Relaxed point defects in MgZn2O3 (Cmc21)

Each is one defect in a periodic cell, named by the atoms that it adds and removes. Nearby atoms may have rearranged, and its site needn't be the most stable one. Unless it was free, the lattice is the bulk crystal's, which may come from another functional.

One Zn vacancy (Mg12O36Zn23, charge -1, atomic moments summing to 0.9 μB), loosely relaxed in r2SCAN:
71
Lattice="-9.7322 0 0 -4.8661 8.4288 0 0 0 -10.3637" pbc="T T T"
Zn -11.354 4.676 -10.351
Mg -9.696 1.876 -10.346
Mg -4.861 4.64 -10.342
Mg -9.757 7.488 -10.339
O -9.733 1.898 -8.382
O -3.233 1.877 -8.38
O -11.34 4.684 -8.364
O -8.133 4.7 -8.381
O -4.86 4.705 -8.377
O -12.994 7.474 -8.376
O -9.733 7.507 -8.375
O -6.477 7.495 -8.388
O -6.484 1.879 -8.131
Zn -8.093 0.939 -7.806
Zn -1.612 0.941 -7.778
Mg -4.862 0.953 -7.792
Zn -6.496 3.743 -7.808
Zn -3.244 3.749 -7.776
Mg -9.726 3.754 -7.762
Zn -11.357 6.569 -7.771
Zn -8.107 6.571 -7.776
Mg -4.874 6.561 -7.77
O -8.145 0.918 -5.783
O -4.836 0.905 -5.804
O -1.606 0.934 -5.787
O -9.737 3.729 -5.798
O -6.482 3.782 -5.784
O -3.251 3.751 -5.788
O -4.873 6.538 -5.802
O -11.343 6.553 -5.785
O -8.116 6.564 -5.786
Zn -6.486 1.869 -5.282
Mg -9.729 1.866 -5.176
Zn -3.242 1.866 -5.188
Zn -11.354 4.677 -5.171
Zn -8.111 4.683 -5.183
Mg -4.866 4.679 -5.179
Zn -12.98 7.487 -5.181
Mg -9.73 7.488 -5.181
Zn -6.486 7.488 -5.164
O -6.475 1.877 -3.267
O -9.726 1.904 -3.219
O -3.245 1.876 -3.208
O -11.339 4.683 -3.188
O -8.128 4.691 -3.207
O -4.856 4.703 -3.221
O -12.986 7.481 -3.205
O -9.733 7.513 -3.22
O -6.471 7.495 -3.176
Zn -8.071 0.961 -2.581
Mg -4.879 0.959 -2.577
Zn -1.61 0.959 -2.581
Zn -6.489 3.721 -2.583
Mg -9.727 3.754 -2.578
Zn -3.247 3.751 -2.592
Zn -11.351 6.572 -2.591
Zn -8.116 6.566 -2.58
Mg -4.861 6.555 -2.56
O -8.279 0.82 -0.692
O -4.694 0.83 -0.666
O -6.493 3.913 -0.682
O -1.587 0.947 -0.598
O -9.741 3.733 -0.612
O -3.237 3.742 -0.605
O -11.346 6.541 -0.606
O -4.866 6.51 -0.596
O -8.131 6.559 -0.596
Zn -3.25 1.857 -0.011
Zn -8.1 4.659 -0.008
Zn -12.973 7.49 -0.004
Zn -6.482 7.486 -0.023

O in place of one Zn atom (Mg12O37Zn23, charge -4), loosely relaxed in r2SCAN:
72
Lattice="-9.7322 0 0 -4.8661 8.4288 0 0 0 -10.3637" pbc="T T T"
Zn -12.933 7.466 -10.341
Mg -9.815 7.603 -10.346
Mg -8.648 2.26 -10.176
O -6.927 3.286 -9.95
O -3.204 1.829 -8.369
O -9.556 1.925 -8.386
O -4.911 4.605 -8.365
O -11.384 4.655 -8.391
O -9.777 7.542 -8.367
O -6.465 7.539 -8.368
O -12.949 7.42 -8.322
O -8.263 4.84 -8.227
Zn -6.653 3.621 -7.989
Zn -1.491 0.994 -7.876
Mg -4.882 6.491 -7.948
Zn -3.283 3.714 -7.85
Mg -9.774 3.768 -7.775
Zn -8.108 6.679 -7.768
Mg -4.792 0.919 -7.684
Zn -11.323 6.521 -7.734
Zn -8.126 0.795 -7.626
O -6.482 1.726 -7.599
O -3.22 3.674 -5.86
O -4.877 6.497 -5.944
O -1.567 0.912 -5.847
O -9.812 3.666 -5.831
O -6.542 3.781 -5.811
O -8.109 6.611 -5.777
O -4.733 0.817 -5.698
O -11.332 6.501 -5.729
O -8.207 0.776 -5.625
Zn -6.479 1.821 -5.444
Mg -4.868 4.627 -5.391
Zn -8.174 4.694 -5.339
Mg -9.737 1.836 -5.153
Zn -6.43 7.463 -5.178
Zn -3.173 1.825 -5.146
Zn -11.388 4.613 -5.125
Zn -13.051 7.33 -5.079
Mg -9.717 7.427 -5.068
O -4.728 4.606 -3.484
O -6.488 1.816 -3.358
O -8.308 4.645 -3.4
O -3.207 1.794 -3.183
O -9.737 1.856 -3.223
O -11.362 4.6 -3.155
O -6.44 7.444 -3.2
O -13.089 7.283 -3.118
O -9.739 7.434 -3.125
Zn -6.529 3.709 -2.928
Zn -8.101 0.828 -2.651
Mg -4.894 0.921 -2.569
Zn -3.298 3.675 -2.587
Zn -1.554 0.873 -2.483
Mg -9.746 3.681 -2.546
Zn -8.009 6.393 -2.479
Zn -11.375 6.498 -2.532
Mg -5.031 6.253 -2.36
O -6.429 4.979 -1.54
O -8.13 0.735 -0.765
O -4.794 0.934 -0.667
O -1.571 0.992 -0.562
O -9.662 3.804 -0.603
O -3.374 3.753 -0.605
O -11.313 6.477 -0.561
O -8.174 6.738 -0.506
O -4.815 6.488 -0.317
Zn -3.245 1.821 -0.041
Mg -5.238 4.42 -0.025
Zn -11.385 4.579 -0.032
Zn -7.977 4.858 -0.05
Zn -6.425 7.567 -0.027

O in place of one Zn atom (Mg12O37Zn23, charge -3, atomic moments summing to 0.9 μB), loosely relaxed in r2SCAN:
72
Lattice="-9.7322 0 0 -4.8661 8.4288 0 0 0 -10.3637" pbc="T T T"
Mg -9.798 7.593 -10.358
Mg -5.101 4.409 -10.333
Mg -8.797 2.172 -10.203
O -6.91 3.219 -9.917
O -3.19 1.847 -8.371
O -9.572 1.934 -8.368
O -11.366 4.661 -8.395
O -9.769 7.546 -8.382
O -6.457 7.535 -8.375
O -4.902 4.615 -8.347
O -8.229 4.848 -8.288
O -12.97 7.416 -8.344
Zn -1.499 0.991 -7.854
Zn -6.639 3.677 -7.915
Mg -4.888 6.499 -7.883
Zn -3.256 3.722 -7.824
Mg -9.753 3.786 -7.77
Zn -11.326 6.534 -7.766
Zn -8.109 6.695 -7.762
Zn -8.127 0.795 -7.651
Mg -4.807 0.947 -7.75
O -6.503 1.774 -7.719
O -4.9 6.498 -5.9
O -4.762 0.854 -5.76
O -1.573 0.911 -5.828
O -9.789 3.69 -5.824
O -3.231 3.693 -5.834
O -6.549 3.783 -5.817
O -11.341 6.511 -5.763
O -8.123 6.618 -5.774
O -8.194 0.796 -5.659
Zn -6.484 1.823 -5.439
Mg -4.877 4.631 -5.338
Zn -8.171 4.713 -5.294
Mg -9.734 1.847 -5.165
Zn -3.188 1.827 -5.154
Zn -11.379 4.633 -5.138
Zn -13.042 7.346 -5.112
Mg -9.744 7.464 -5.111
Zn -6.452 7.472 -5.148
O -6.5 1.794 -3.371
O -4.803 4.595 -3.413
O -8.27 4.679 -3.349
O -3.218 1.792 -3.187
O -9.735 1.862 -3.231
O -11.37 4.607 -3.165
O -13.103 7.283 -3.151
O -6.464 7.416 -3.16
O -9.773 7.466 -3.162
Zn -6.557 3.663 -2.903
Zn -8.116 0.815 -2.655
Mg -9.746 3.694 -2.558
Zn -3.298 3.675 -2.589
Mg -4.908 0.935 -2.549
Zn -1.56 0.882 -2.488
Zn -11.395 6.506 -2.547
Zn -8.114 6.477 -2.519
Mg -5.01 6.278 -2.379
O -6.457 4.712 -1.338
O -8.092 0.716 -0.771
O -4.744 0.933 -0.653
O -1.49 0.999 -0.559
O -3.312 3.736 -0.603
O -9.628 3.796 -0.61
O -11.302 6.475 -0.579
O -8.153 6.717 -0.547
O -4.83 6.453 -0.393
Zn -3.18 1.806 -0.04
Zn -11.347 4.584 -0.034
Zn -7.99 4.847 -0.023
Zn -12.946 7.435 0
Zn -6.418 7.567 -0.027
